Relaxed structures from a DFT study of As on Ge's site at the intrinsic stacking fault on (111) in Ge (Fd-3m)

They can include metastable forms, forms that only their symmetry keeps from distorting, and reference structures, such as a clean host or a free molecule. Many lattices were held, and may come from another functional. Learned potentials proposed many of the starting structures, and made any amorphous part.

A periodic cell with the fault and a point defect at one site (1 As and 191 Ge atoms, charge +1), relaxed in r2SCAN:
192
Lattice="12.0491 -6.9566 0 0 13.9131 0 0 0 26.2725" pbc="T T T"
Ge 6.027 -3.48 2.439
Ge 10.042 -3.478 2.438
Ge 0 0 2.436
Ge 4.017 -0.001 2.438
Ge 8.033 0 2.436
Ge 2.008 3.478 2.438
Ge 6.023 3.477 2.44
Ge 10.041 3.478 2.438
Ge 0 6.958 2.44
Ge 4.017 6.956 2.435
Ge 8.033 6.956 2.438
Ge 2.009 10.434 2.438
Ge 8.037 -4.64 3.258
Ge 2.008 -1.159 3.253
Ge 6.026 -1.16 3.253
Ge 10.041 -1.158 3.253
Ge 0.001 2.318 3.254
Ge 4.014 2.317 3.258
Ge 8.033 2.318 3.253
Ge 2.01 5.798 3.253
Ge 6.025 5.797 3.253
Ge 10.043 5.797 3.254
Ge 0.001 9.279 3.258
Ge 4.018 9.275 3.252
Ge 8.034 -4.639 5.719
Ge 2.011 -1.161 5.714
Ge 6.027 -1.16 5.711
Ge 10.041 -1.158 5.712
Ge 0.001 2.321 5.714
Ge 4.016 2.318 5.719
Ge 8.032 2.317 5.712
Ge 2.009 5.798 5.712
Ge 6.023 5.797 5.712
Ge 10.04 5.795 5.714
Ge 0 9.276 5.719
Ge 4.018 9.274 5.711
Ge 10.047 -5.8 6.533
Ge 4.02 -2.321 6.526
Ge 8.035 -2.318 6.531
Ge 2.004 1.156 6.533
Ge 6.026 1.158 6.531
Ge 10.04 1.16 6.531
Ge 0.001 4.641 6.526
Ge 4.016 4.639 6.531
Ge 8.031 4.636 6.526
Ge 2.011 8.117 6.53
Ge 6.025 8.115 6.531
Ge 0.001 11.6 6.534
Ge 10.021 -5.787 8.998
Ge 4.02 -2.322 8.981
Ge 8.028 -2.316 8.987
Ge 2.028 1.17 8.997
Ge 6.029 1.161 8.987
Ge 10.039 1.153 8.987
Ge -0.001 4.642 8.981
Ge 4.02 4.641 8.987
Ge 8.027 4.634 8.981
Ge 2.008 8.11 8.987
Ge 6.019 8.117 8.987
Ge 0 11.571 8.999
Ge 6.026 -3.479 9.812
Ge 10.042 -3.467 9.807
Ge 0.001 0 9.77
Ge 4.027 -0.007 9.807
Ge 8.032 -0.001 9.815
Ge 2.007 3.49 9.807
Ge 6.023 3.478 9.812
Ge 10.03 3.472 9.807
Ge 8.023 6.95 9.807
Ge -0.001 6.958 9.812
Ge 4.016 6.957 9.815
Ge 2.02 10.429 9.807
Ge 6.031 -3.482 12.286
Ge 10.055 -3.461 12.278
As 0 0 12.295
Ge 4.025 -0.02 12.278
Ge 8.033 0 12.29
Ge 1.995 3.496 12.279
Ge 6.019 3.475 12.286
Ge 10.021 3.481 12.278
Ge 8.026 6.936 12.278
Ge 0 6.964 12.286
Ge 4.017 6.957 12.29
Ge 2.03 10.438 12.279
Ge 10.005 -5.777 13.136
Ge 4.027 -2.326 13.131
Ge 8.034 -2.324 13.127
Ge 2.043 1.18 13.135
Ge 6.019 1.16 13.127
Ge 10.043 1.162 13.127
Ge 4.014 4.633 13.127
Ge 8.021 4.631 13.131
Ge -0.001 4.651 13.131
Ge 2.004 8.119 13.127
Ge 6.029 8.116 13.127
Ge 0 11.55 13.136
Ge 10.048 -5.802 15.618
Ge 4.021 -2.322 15.603
Ge 8.033 -2.319 15.601
Ge 2.003 1.156 15.617
Ge 6.025 1.16 15.601
Ge 10.041 1.159 15.602
Ge 0.001 4.642 15.604
Ge 4.017 4.638 15.601
Ge 8.029 4.635 15.604
Ge 2.008 8.115 15.601
Ge 6.025 8.116 15.601
Ge 0.001 11.6 15.618
Ge 6.029 -3.48 16.426
Ge 10.043 -3.473 16.423
Ge 0.003 0 16.44
Ge 4.022 -0.004 16.422
Ge 8.033 0 16.424
Ge 2.008 3.484 16.423
Ge 6.023 3.477 16.426
Ge 10.037 3.476 16.423
Ge 0.001 6.96 16.426
Ge 4.017 6.957 16.424
Ge 8.03 6.953 16.423
Ge 2.015 10.433 16.423
Ge 6.025 -3.479 18.882
Ge 10.041 -3.48 18.882
Ge 0.001 -0.001 18.897
Ge 4.016 0.001 18.882
Ge 8.033 -0.001 18.881
Ge 2.009 3.476 18.882
Ge 6.025 3.478 18.883
Ge 10.042 3.478 18.882
Ge 0 6.956 18.883
Ge 4.016 6.956 18.881
Ge 8.034 6.957 18.882
Ge 2.007 10.434 18.882
Ge 8.033 -4.638 19.699
Ge 2.012 -1.161 19.702
Ge 6.025 -1.159 19.697
Ge 10.041 -1.16 19.697
Ge 0.001 2.322 19.702
Ge 4.017 2.319 19.7
Ge 8.034 2.318 19.698
Ge 2.009 5.797 19.698
Ge 6.025 5.797 19.697
Ge 10.039 5.795 19.701
Ge 0.001 9.275 19.7
Ge 4.017 9.275 19.697
Ge 8.033 -4.638 22.158
Ge 2.009 -1.16 22.161
Ge 6.025 -1.16 22.157
Ge 10.041 -1.16 22.158
Ge 0 2.319 22.161
Ge 4.017 2.318 22.159
Ge 8.034 2.318 22.158
Ge 2.009 5.796 22.158
Ge 6.025 5.797 22.158
Ge 10.04 5.796 22.161
Ge 0 9.275 22.159
Ge 4.016 9.275 22.157
Ge 10.041 -5.797 22.975
Ge 4.018 -2.32 22.976
Ge 8.034 -2.319 22.974
Ge 2.009 1.159 22.976
Ge 6.026 1.159 22.975
Ge 10.042 1.159 22.975
Ge 0.001 4.639 22.977
Ge 4.017 4.638 22.975
Ge 8.032 4.637 22.977
Ge 2.009 8.116 22.974
Ge 6.025 8.116 22.974
Ge 0.001 11.594 22.975
Ge 10.041 -5.797 25.434
Ge 4.018 -2.32 25.435
Ge 8.033 -2.319 25.434
Ge 2.009 1.159 25.435
Ge 6.025 1.159 25.434
Ge 10.041 1.159 25.434
Ge 0 4.639 25.436
Ge 4.016 4.637 25.434
Ge 8.032 4.636 25.436
Ge 2.009 8.116 25.434
Ge 6.025 8.115 25.433
Ge 0 11.593 25.434
Ge 0 0 26.25
Ge 8.034 0 26.25
Ge 4.017 6.956 26.249
Ge 6.027 -3.48 26.252
Ge 10.042 -3.479 26.251
Ge 4.017 -0.001 26.251
Ge 2.009 3.478 26.251
Ge 6.024 3.477 26.252
Ge 10.042 3.478 26.251
Ge 0.001 6.958 26.252
Ge 8.034 6.956 26.251
Ge 2.009 10.435 26.25

A periodic cell with the fault and a point defect at one site (1 As and 191 Ge atoms, charge +1), relaxed in r2SCAN:
192
Lattice="12.0491 -6.9566 0 0 13.9131 0 0 0 26.2725" pbc="T T T"
Ge 6.027 -3.48 2.438
Ge 10.04 -3.477 2.435
Ge 0 0 2.433
Ge 4.019 0 2.435
Ge 8.033 0 2.434
Ge 2.009 3.48 2.435
Ge 6.022 3.477 2.439
Ge 10.04 3.476 2.435
Ge 0 6.959 2.439
Ge 4.016 6.956 2.434
Ge 8.031 6.956 2.435
Ge 2.009 10.433 2.435
Ge 2.01 -1.16 3.246
Ge 0.001 2.32 3.246
Ge 10.041 5.797 3.246
Ge 8.037 -4.64 3.257
Ge 6.027 -1.16 3.253
Ge 10.041 -1.158 3.253
Ge 4.013 2.317 3.257
Ge 8.032 2.318 3.253
Ge 2.009 5.799 3.253
Ge 6.023 5.797 3.253
Ge 0 9.28 3.257
Ge 4.018 9.274 3.253
Ge 8.031 -4.637 5.72
Ge 2.018 -1.165 5.705
Ge 6.027 -1.16 5.712
Ge 10.04 -1.158 5.712
Ge 0.001 2.329 5.705
Ge 4.019 2.32 5.72
Ge 8.031 2.317 5.712
Ge 2.009 5.799 5.712
Ge 6.022 5.797 5.712
Ge 10.033 5.792 5.705
Ge 0 9.273 5.72
Ge 4.018 9.273 5.712
Ge 10.053 -5.803 6.515
Ge 4.023 -2.322 6.529
Ge 8.036 -2.317 6.534
Ge 1.999 1.153 6.515
Ge 6.026 1.156 6.534
Ge 10.039 1.16 6.534
Ge 0.001 4.644 6.529
Ge 4.015 4.64 6.534
Ge 8.028 4.635 6.529
Ge 2.011 8.117 6.534
Ge 6.025 8.114 6.534
Ge 0.001 11.606 6.515
Ge 10.004 -5.776 8.977
Ge 4.026 -2.325 8.983
Ge 8.033 -2.323 8.989
Ge 2.045 1.18 8.978
Ge 6.021 1.16 8.989
Ge 10.043 1.161 8.989
Ge 0 4.648 8.983
Ge 4.015 4.634 8.989
Ge 8.023 4.632 8.983
Ge 2.005 8.117 8.989
Ge 6.027 8.116 8.989
Ge 0 11.55 8.978
Ge 6.029 -3.481 9.824
Ge 10.053 -3.462 9.832
As 0.001 -0.001 9.817
Ge 4.025 -0.019 9.832
Ge 8.032 0 9.823
Ge 1.997 3.494 9.832
Ge 6.021 3.476 9.824
Ge 10.021 3.48 9.832
Ge 8.025 6.938 9.832
Ge 0 6.961 9.824
Ge 4.017 6.957 9.823
Ge 2.029 10.436 9.832
Ge 6.027 -3.479 12.298
Ge 10.042 -3.466 12.303
Ge 0.001 0 12.341
Ge 4.028 -0.006 12.303
Ge 8.033 0 12.298
Ge 2.009 3.491 12.303
Ge 6.024 3.478 12.298
Ge 10.031 3.472 12.303
Ge 0 6.958 12.298
Ge 4.017 6.957 12.298
Ge 8.023 6.95 12.303
Ge 2.02 10.428 12.303
Ge 10.022 -5.787 13.115
Ge 4.021 -2.322 13.132
Ge 8.028 -2.316 13.128
Ge 2.028 1.171 13.116
Ge 6.029 1.162 13.128
Ge 10.04 1.154 13.128
Ge 0 4.642 13.133
Ge 4.021 4.641 13.128
Ge 8.028 4.635 13.133
Ge 2.008 8.11 13.128
Ge 6.02 8.118 13.128
Ge 0 11.57 13.115
Ge 10.046 -5.799 15.599
Ge 4.019 -2.32 15.606
Ge 8.033 -2.318 15.603
Ge 2.005 1.157 15.599
Ge 6.026 1.16 15.603
Ge 10.041 1.159 15.603
Ge 0.001 4.64 15.607
Ge 4.017 4.638 15.603
Ge 8.032 4.637 15.606
Ge 2.009 8.115 15.603
Ge 6.025 8.116 15.603
Ge 0.001 11.598 15.599
Ge 6.028 -3.479 16.425
Ge 10.042 -3.478 16.421
Ge 0.002 0 16.425
Ge 4.018 0 16.42
Ge 8.034 0.001 16.425
Ge 2.01 3.479 16.421
Ge 6.025 3.478 16.425
Ge 10.042 3.479 16.421
Ge 0.001 6.959 16.425
Ge 4.018 6.957 16.424
Ge 8.034 6.957 16.42
Ge 2.01 10.435 16.421
Ge 6.025 -3.478 18.881
Ge 10.04 -3.48 18.879
Ge 0 0 18.884
Ge 4.015 0.001 18.879
Ge 8.033 0 18.881
Ge 2.008 3.476 18.879
Ge 6.024 3.478 18.881
Ge 10.043 3.478 18.879
Ge 0 6.957 18.881
Ge 4.016 6.956 18.881
Ge 8.034 6.958 18.879
Ge 2.006 10.435 18.879
Ge 8.033 -4.638 19.697
Ge 2.01 -1.16 19.697
Ge 6.024 -1.159 19.695
Ge 10.041 -1.16 19.696
Ge 0 2.32 19.697
Ge 4.017 2.319 19.697
Ge 8.034 2.319 19.695
Ge 2.009 5.796 19.696
Ge 6.026 5.798 19.695
Ge 10.04 5.797 19.697
Ge 0.001 9.276 19.698
Ge 4.016 9.276 19.695
Ge 8.033 -4.638 22.156
Ge 2.009 -1.16 22.157
Ge 6.024 -1.159 22.155
Ge 10.041 -1.16 22.155
Ge 0 2.319 22.157
Ge 4.016 2.318 22.157
Ge 8.033 2.319 22.155
Ge 2.008 5.796 22.155
Ge 6.025 5.797 22.155
Ge 10.04 5.797 22.157
Ge 0 9.275 22.157
Ge 4.016 9.276 22.155
Ge 10.041 -5.797 22.973
Ge 4.017 -2.319 22.974
Ge 8.033 -2.319 22.972
Ge 2.009 1.159 22.973
Ge 6.025 1.16 22.972
Ge 10.042 1.159 22.972
Ge 0.001 4.638 22.974
Ge 4.017 4.638 22.972
Ge 8.033 4.637 22.974
Ge 2.009 8.116 22.972
Ge 6.025 8.116 22.972
Ge 0 11.594 22.973
Ge 10.04 -5.797 25.432
Ge 4.017 -2.32 25.434
Ge 8.032 -2.319 25.431
Ge 2.008 1.16 25.432
Ge 6.025 1.159 25.431
Ge 10.041 1.159 25.431
Ge 0 4.639 25.434
Ge 4.016 4.638 25.431
Ge 8.031 4.637 25.434
Ge 2.008 8.115 25.431
Ge 6.024 8.116 25.431
Ge 0 11.593 25.432
Ge 10.041 -3.478 26.248
Ge 0 0 26.246
Ge 4.017 0 26.248
Ge 8.033 0 26.248
Ge 2.009 3.479 26.248
Ge 10.041 3.478 26.248
Ge 4.017 6.957 26.248
Ge 8.032 6.957 26.248
Ge 2.009 10.434 26.248
Ge 6.027 -3.479 26.25
Ge 6.023 3.477 26.251
Ge 0 6.959 26.251

A periodic cell with the fault and a point defect at one site (1 As and 191 Ge atoms, charge +1), relaxed in r2SCAN:
192
Lattice="12.0491 -6.9566 0 0 13.9131 0 0 0 26.2725" pbc="T T T"
Ge 6.026 -3.479 2.433
Ge 10.042 -3.479 2.44
Ge 4.019 -0.001 2.434
Ge 8.034 0 2.433
Ge 2.009 3.481 2.434
Ge 6.024 3.478 2.44
Ge 10.04 3.478 2.433
Ge 0 6.958 2.433
Ge 4.017 6.958 2.433
Ge 8.032 6.956 2.433
Ge 12.047 6.955 2.434
Ge 2.009 10.436 2.44
Ge 6.027 -1.16 3.25
Ge 2.009 5.8 3.25
Ge 10.04 5.797 3.25
Ge 8.034 -4.639 3.252
Ge 2.009 -1.152 3.253
Ge 10.043 -1.158 3.252
Ge 0.007 2.316 3.253
Ge 4.011 2.316 3.253
Ge 8.034 2.318 3.253
Ge 6.025 5.799 3.252
Ge -0.001 9.277 3.252
Ge 4.018 9.276 3.252
Ge 8.028 -4.636 5.711
Ge 12.031 -4.627 5.719
Ge 6.029 -1.162 5.708
Ge 10.036 -1.156 5.711
Ge 4.036 2.33 5.719
Ge 8.038 2.321 5.711
Ge 2.008 5.802 5.708
Ge 6.029 5.8 5.711
Ge 10.037 5.795 5.708
Ge -0.001 9.27 5.711
Ge 4.017 9.269 5.711
Ge 2.009 12.732 5.719
Ge 4.026 -2.324 6.527
Ge 8.035 -2.319 6.534
Ge 2.009 1.16 6.488
Ge 6.035 1.155 6.528
Ge 10.042 1.16 6.536
Ge 0 4.649 6.527
Ge 4.017 4.649 6.527
Ge 8.033 4.638 6.534
Ge 12.041 4.632 6.527
Ge 2.009 8.118 6.533
Ge 6.025 8.116 6.536
Ge 10.032 8.112 6.527
Ge 10.032 -5.779 8.98
Ge 8.026 -2.316 8.989
Ge 12.028 -2.322 8.98
As 2.007 1.159 8.992
Ge 6.033 1.178 8.981
Ge 10.04 1.159 8.992
Ge 4.036 4.635 8.98
Ge 8.038 4.641 8.989
Ge 2.007 8.109 8.988
Ge 6.024 8.115 8.992
Ge 0.011 11.577 8.98
Ge 4.003 11.577 8.981
Ge 6.023 -3.475 9.826
Ge 10.03 -3.472 9.827
Ge 4.051 -0.021 9.834
Ge 8.029 -0.001 9.825
Ge 2.008 3.519 9.833
Ge 6.035 3.484 9.828
Ge 10.042 3.483 9.826
Ge 12.014 6.936 9.834
Ge 0.003 6.954 9.826
Ge 4.013 6.953 9.826
Ge 8.037 6.955 9.826
Ge 2.008 10.422 9.827
Ge 6.026 -3.479 12.3
Ge 10.038 -3.477 12.3
Ge 0.006 0.004 12.314
Ge 4.011 0.003 12.314
Ge 8.034 -0.001 12.299
Ge 2.008 3.472 12.314
Ge 6.027 3.48 12.301
Ge 10.04 3.479 12.3
Ge 0 6.958 12.3
Ge 4.015 6.958 12.3
Ge 8.032 6.956 12.3
Ge 2.008 10.432 12.3
Ge 10.036 -5.795 13.124
Ge 8.03 -2.319 13.128
Ge 12.044 -2.317 13.123
Ge 2.008 1.159 13.14
Ge 6.028 1.161 13.124
Ge 10.039 1.16 13.126
Ge 4.02 4.639 13.124
Ge 8.033 4.638 13.128
Ge 2.007 8.114 13.128
Ge 6.023 8.115 13.126
Ge 0 11.589 13.124
Ge 4.015 11.589 13.124
Ge 10.042 -5.798 15.601
Ge 4.017 -2.318 15.601
Ge 8.033 -2.318 15.603
Ge 2.009 1.16 15.616
Ge 6.025 1.159 15.602
Ge 10.041 1.16 15.602
Ge 0.001 4.638 15.601
Ge 4.016 4.638 15.602
Ge 8.034 4.638 15.604
Ge 2.008 8.116 15.603
Ge 6.025 8.116 15.602
Ge 0 11.595 15.602
Ge 6.026 -3.478 16.422
Ge 10.042 -3.478 16.421
Ge 4.02 -0.001 16.425
Ge 8.034 0 16.423
Ge 2.009 3.482 16.426
Ge 6.025 3.479 16.421
Ge 10.042 3.479 16.423
Ge 0.001 6.957 16.422
Ge 4.017 6.957 16.423
Ge 8.034 6.957 16.423
Ge 12.048 6.956 16.425
Ge 2.009 10.436 16.422
Ge 6.024 -3.478 18.879
Ge 10.041 -3.478 18.879
Ge -0.001 -0.001 18.883
Ge 4.017 0 18.883
Ge 8.032 0 18.88
Ge 2.008 3.479 18.883
Ge 6.024 3.478 18.879
Ge 10.041 3.478 18.88
Ge 0 6.956 18.879
Ge 4.016 6.956 18.88
Ge 8.033 6.957 18.88
Ge 2.008 10.435 18.879
Ge 8.033 -4.637 19.695
Ge 2.009 -1.16 19.696
Ge 6.026 -1.16 19.698
Ge 10.041 -1.159 19.695
Ge 0 2.32 19.696
Ge 4.017 2.319 19.696
Ge 8.033 2.319 19.696
Ge 2.009 5.798 19.697
Ge 6.025 5.797 19.696
Ge 10.04 5.797 19.698
Ge 0.001 9.275 19.696
Ge 4.017 9.276 19.696
Ge 8.033 -4.637 22.155
Ge 2.008 -1.16 22.156
Ge 6.026 -1.16 22.157
Ge 10.041 -1.159 22.155
Ge 0 2.319 22.155
Ge 4.017 2.319 22.156
Ge 8.033 2.319 22.156
Ge 2.008 5.798 22.157
Ge 6.025 5.797 22.156
Ge 10.04 5.797 22.157
Ge 0 9.276 22.155
Ge 4.017 9.276 22.155
Ge 10.041 -5.797 22.972
Ge 4.017 -2.318 22.972
Ge 8.035 -2.319 22.974
Ge 2.009 1.16 22.971
Ge 6.025 1.16 22.973
Ge 10.042 1.16 22.972
Ge 0.001 4.638 22.972
Ge 4.017 4.638 22.972
Ge 8.032 4.637 22.974
Ge 2.009 8.118 22.974
Ge 6.025 8.116 22.972
Ge 0.001 11.595 22.972
Ge 10.041 -5.797 25.431
Ge 4.017 -2.319 25.432
Ge 8.035 -2.32 25.433
Ge 2.008 1.16 25.43
Ge 6.025 1.159 25.432
Ge 10.041 1.16 25.43
Ge 0 4.638 25.431
Ge 4.016 4.638 25.432
Ge 8.031 4.637 25.434
Ge 2.009 8.118 25.433
Ge 6.025 8.116 25.43
Ge 0 11.594 25.431
Ge 6.026 -3.478 26.247
Ge 0.001 0.001 26.246
Ge 4.016 0.001 26.247
Ge 8.034 0 26.247
Ge 2.009 3.478 26.246
Ge 10.041 3.479 26.247
Ge 0.001 6.958 26.247
Ge 4.017 6.958 26.247
Ge 8.033 6.957 26.247
Ge 10.044 -3.479 26.251
Ge 6.023 3.477 26.252
Ge 2.009 10.438 26.251

A periodic cell with the fault and a point defect at one site (1 As and 191 Ge atoms, charge +1), relaxed in r2SCAN:
192
Lattice="12.0491 -6.9566 0 0 13.9131 0 0 0 26.2725" pbc="T T T"
Ge 6.019 -3.475 2.434
Ge 10.021 -3.479 2.425
As -0.001 0.001 2.44
Ge 4.025 0.018 2.425
Ge 8.032 0.001 2.434
Ge 2.028 3.478 2.425
Ge 6.03 3.482 2.433
Ge 10.052 3.462 2.425
Ge 0 6.951 2.434
Ge 4.016 6.957 2.434
Ge 8.023 6.975 2.425
Ge 1.997 10.419 2.425
Ge 8.023 -4.631 3.268
Ge 2.046 -1.181 3.276
Ge 6.022 -1.16 3.265
Ge 10.043 -1.16 3.266
Ge 4.026 2.325 3.268
Ge 8.033 2.322 3.265
Ge 0 2.363 3.277
Ge 2.006 5.796 3.265
Ge 6.027 5.797 3.265
Ge 10.003 5.776 3.277
Ge 0 9.265 3.268
Ge 4.016 9.279 3.265
Ge 8.027 -4.634 5.726
Ge 1.997 -1.153 5.741
Ge 6.024 -1.157 5.723
Ge 10.038 -1.16 5.723
Ge 0 2.307 5.742
Ge 4.022 2.322 5.726
Ge 8.035 2.318 5.722
Ge 2.01 5.796 5.723
Ge 6.024 5.8 5.723
Ge 10.051 5.803 5.742
Ge 0 9.269 5.725
Ge 4.014 9.274 5.723
Ge 4.019 -2.319 6.537
Ge 8.031 -2.317 6.544
Ge 6.027 1.16 6.544
Ge 10.04 1.158 6.544
Ge 0 4.641 6.537
Ge 4.018 4.64 6.544
Ge 8.031 4.637 6.537
Ge 2.009 8.115 6.544
Ge 6.022 8.117 6.544
Ge 10.032 -5.791 6.551
Ge 2.017 1.165 6.551
Ge 0 11.584 6.551
Ge 10.039 -5.797 9.008
Ge 4.011 -2.317 8.997
Ge 8.03 -2.318 9.001
Ge 2.008 1.16 9.008
Ge 6.025 1.16 9
Ge 10.04 1.158 9
Ge -0.001 4.633 8.997
Ge 4.017 4.638 9
Ge 8.036 4.64 8.997
Ge 2.007 8.114 9
Ge 6.022 8.117 9.001
Ge -0.001 11.593 9.008
Ge 6.022 -3.477 9.819
Ge 10.039 -3.477 9.823
Ge 0 0 9.824
Ge 4.018 0.001 9.823
Ge 8.032 0 9.822
Ge 2.009 3.48 9.823
Ge 6.026 3.48 9.818
Ge 10.04 3.477 9.823
Ge 0 6.954 9.818
Ge 4.016 6.957 9.821
Ge 8.03 6.957 9.823
Ge 2.009 10.433 9.823
Ge 6.023 -3.476 12.296
Ge 10.041 -3.477 12.298
Ge 0 0.001 12.3
Ge 4.017 0.001 12.298
Ge 8.033 0.001 12.297
Ge 2.009 3.48 12.298
Ge 6.027 3.48 12.295
Ge 10.041 3.479 12.298
Ge 0 6.955 12.295
Ge 4.017 6.957 12.297
Ge 8.033 6.957 12.298
Ge 2.009 10.436 12.298
Ge 10.04 -5.797 13.121
Ge 4.015 -2.318 13.123
Ge 8.031 -2.319 13.12
Ge 2.008 1.16 13.121
Ge 6.024 1.161 13.12
Ge 10.041 1.159 13.12
Ge -0.001 4.638 13.123
Ge 4.017 4.638 13.12
Ge 8.032 4.638 13.123
Ge 2.007 8.116 13.12
Ge 6.023 8.117 13.12
Ge -0.001 11.594 13.121
Ge 10.041 -5.795 15.597
Ge 4.017 -2.318 15.599
Ge 8.033 -2.318 15.597
Ge 2.009 1.161 15.597
Ge 6.025 1.161 15.596
Ge 10.042 1.161 15.596
Ge 0 4.639 15.599
Ge 4.017 4.639 15.596
Ge 8.033 4.639 15.599
Ge 2.008 8.117 15.596
Ge 6.025 8.118 15.596
Ge 0 11.595 15.597
Ge 6.027 -3.477 16.418
Ge 10.042 -3.476 16.417
Ge 0.001 0.002 16.416
Ge 4.018 0.002 16.417
Ge 8.034 0.002 16.416
Ge 2.01 3.48 16.417
Ge 6.025 3.48 16.418
Ge 10.042 3.48 16.417
Ge 0.001 6.96 16.418
Ge 4.018 6.958 16.416
Ge 8.034 6.959 16.417
Ge 2.009 10.436 16.417
Ge 6.026 -3.478 18.876
Ge 10.041 -3.477 18.874
Ge 0 0.001 18.873
Ge 4.016 0.002 18.874
Ge 8.032 0.001 18.873
Ge 2.008 3.48 18.874
Ge 6.023 3.479 18.876
Ge 10.041 3.48 18.874
Ge 0 6.959 18.876
Ge 4.016 6.958 18.873
Ge 8.032 6.958 18.874
Ge 2.008 10.436 18.874
Ge 8.035 -4.637 19.693
Ge 2.008 -1.158 19.689
Ge 6.025 -1.158 19.689
Ge 10.041 -1.157 19.689
Ge 0 2.32 19.689
Ge 4.014 2.319 19.694
Ge 8.033 2.32 19.689
Ge 2.009 5.799 19.689
Ge 6.024 5.799 19.689
Ge 10.041 5.799 19.689
Ge 0 9.28 19.693
Ge 4.017 9.277 19.689
Ge 2.01 -1.159 22.149
Ge 6.025 -1.158 22.148
Ge 10.04 -1.158 22.148
Ge 0 2.323 22.149
Ge 8.032 2.319 22.148
Ge 2.009 5.799 22.148
Ge 6.024 5.799 22.148
Ge 10.039 5.797 22.149
Ge 4.016 9.276 22.148
Ge 8.033 -4.637 22.155
Ge 4.015 2.32 22.155
Ge 0 9.278 22.155
Ge 10.047 -5.799 22.968
Ge 4.018 -2.318 22.965
Ge 8.033 -2.316 22.967
Ge 2.003 1.158 22.968
Ge 6.026 1.16 22.967
Ge 10.04 1.161 22.967
Ge 0 4.641 22.965
Ge 4.016 4.64 22.967
Ge 8.031 4.638 22.965
Ge 2.01 8.117 22.967
Ge 6.024 8.117 22.967
Ge 0 11.602 22.968
Ge 10.022 -5.785 25.434
Ge 4.02 -2.32 25.423
Ge 8.028 -2.315 25.425
Ge 2.028 1.172 25.434
Ge 6.03 1.163 25.425
Ge 10.04 1.154 25.425
Ge 0 4.643 25.423
Ge 4.021 4.642 25.425
Ge 8.029 4.636 25.423
Ge 2.009 8.111 25.425
Ge 6.019 8.119 25.425
Ge 0 11.573 25.434
Ge 6.026 -3.478 26.248
Ge 10.04 -3.466 26.243
Ge 0.001 0.001 26.206
Ge 4.027 -0.003 26.243
Ge 8.033 0.001 26.249
Ge 2.01 3.49 26.243
Ge 6.024 3.479 26.248
Ge 10.033 3.473 26.243
Ge 0 6.959 26.249
Ge 4.017 6.958 26.249
Ge 8.023 6.954 26.243
Ge 2.017 10.429 26.243
